Relaxed surfaces of K2SnSi3O10H2 (P212121)

Miller indices refer to the conventional cell with roughly a = 10.2 Å, b = 13.1 Å, c = 7.2 Å. A slab's termination, or an adsorbate's site, needn't be the most stable one. Unless it was free, the lattice is the bulk crystal's, which may come from another functional.

A (120) slab (16 H, 16 K, 80 O, 24 Si and 8 Sn atoms), relaxed in r2SCAN with the first 56 atoms held:
144
Lattice="7.1648 0 0 0 24.0896 0 0 0 26.4246" pbc="T T F"
Si 3.59 3.439 11.215
O 5.4 20.223 11.282
Si 1.943 12.746 11.388
O 2.173 8.272 11.584
O 6.732 4.511 11.722
O 6.446 17.517 11.686
H 5.93 21.811 11.654
Si 1.64 1.282 11.766
K 4.617 15.411 11.797
O 3.812 4.858 11.931
O 3.579 18.087 11.92
O 6.242 22.725 11.852
O 0.115 1.878 11.95
Si 0.598 8.461 12
K 2.547 21.316 11.978
O 2.638 2.524 12.18
Sn 5.447 5.998 12.304
Si 3.575 8.768 12.28
H 1.235 15.315 12.381
O 0.004 7.093 12.604
K 5.672 11.576 12.575
H 6.905 22.595 12.562
O 1.967 0.03 12.699
H 0.26 16.462 12.731
Sn 5.3 18.805 12.8
O 1.615 12.399 12.91
O 4.301 7.538 13.031
O 0.433 9.665 13.056
O 0.923 15.865 13.137
K 5.075 0.669 13.317
O 3.353 9.997 13.288
K 1.493 4.845 13.663
O 6.935 19.607 13.692
O 4.505 13.738 13.843
O 4.015 19.939 13.924
O 0.719 22.066 13.949
O 5.198 17.205 14.07
Sn 1.718 10.799 14.18
H 3.843 13.141 14.25
O 5.55 5.484 14.281
H 3.322 7.009 14.418
K 2.09 18.028 14.405
O 3.586 22.511 14.376
H 4.817 14.288 14.599
Si 7.157 20.836 14.7
Sn 1.865 23.606 14.676
O 6.221 2.99 14.8
O 0.229 0.656 15.049
O 3.698 3.636 15.03
K 6.13 8.288 15.002
Si 4.181 21.142 14.98
O 2.66 6.879 15.128
O 7.161 11.516 15.06
Si 5.222 4.232 15.214
K 1.035 14.192 15.183
O 2.863 12.086 15.294
O 1.844 1.786 7.074
O 0.189 11.337 7.915
K 5.553 15.385 7.904
K 4.563 5.998 8.136
O 3.499 11.493 8.285
K 1.017 20.637 8.391
O 5.199 8.524 8.54
O 0.569 13.962 8.459
K 1.942 9.489 8.616
Sn 1.68 2.364 8.824
O 3.496 14.138 8.846
O 5.42 21.331 8.862
Si 0.021 12.483 8.978
H 3.737 22.129 9.109
O 2.179 6.488 9.327
Si 3.993 12.606 9.274
O 6.284 18.792 9.279
O 5.622 12.79 9.445
Sn 1.852 15.137 9.416
O 2.813 22.335 9.39
O 7.072 2.946 9.526
O 0.295 16.449 9.475
O 3.7 19.309 9.498
H 2.7 23.291 9.543
K 6.088 23.979 9.546
H 2.143 5.571 9.634
O 2.908 3.651 9.739
O 3.114 16.71 9.661
Si 5.199 20.005 9.689
Si 5.525 8.385 10.09
O 1.864 0.862 10.194
H 2.246 6.994 10.156
Si 0.007 17.829 10.269
O 0.802 12.147 10.4
Si 2.995 18.145 10.416
O 5.31 6.806 10.451
O 1.424 18.638 10.476
O 7.039 8.839 10.571
O 3.447 12.392 10.847
O 4.979 2.579 11.036
Si 6.549 3.074 11.066
O 4.527 9.29 11.055
O 1.863 14.401 11.254
O 3.121 1.036 15.169
H 2.287 7.78 15.275
O 5.755 21.298 15.378
O 1.746 9.347 15.618
Si 5.457 16.975 15.611
Si 0.001 2.064 15.77
Si 2.966 2.453 15.898
O 1.397 2.908 15.919
O 0.948 20.314 15.918
O 7.009 16.969 16.01
O 4.718 15.493 16.083
O 4.974 10.974 16.422
O 3.451 20.769 16.404
Si 6.537 11.401 16.534
O 1.733 22.811 16.531
Si 3.567 11.739 16.727
O 4.45 17.76 16.684
O 5.431 4.59 16.79
O 2.142 16.351 16.92
Si 1.948 21.236 16.894
Si 1.574 9.592 17.233
O 6.686 12.878 17.21
O 6.538 1.857 17.252
H 6.53 6.185 17.282
Si 3.704 16.39 17.255
O 3.514 2.391 17.426
O 0.088 10.275 17.436
O 6.44 7.129 17.476
O 3.861 13.135 17.521
Si 0.591 16.726 17.519
O 2.657 10.768 17.64
K 3.748 6.754 17.679
H 0.161 7.469 17.779
Sn 5.452 14.268 17.797
O 1.697 8.228 18.018
O 7.092 15.342 18.039
H 6.531 23.006 17.952
Sn 5.258 3.108 18.238
K 6.156 19.962 18.267
O 0.555 17.965 18.445
O 1.58 21.057 18.424
K 1.644 0.499 18.465
O 4.24 15.703 18.589
H 0.393 22.116 18.719
O 6.782 22.745 18.846
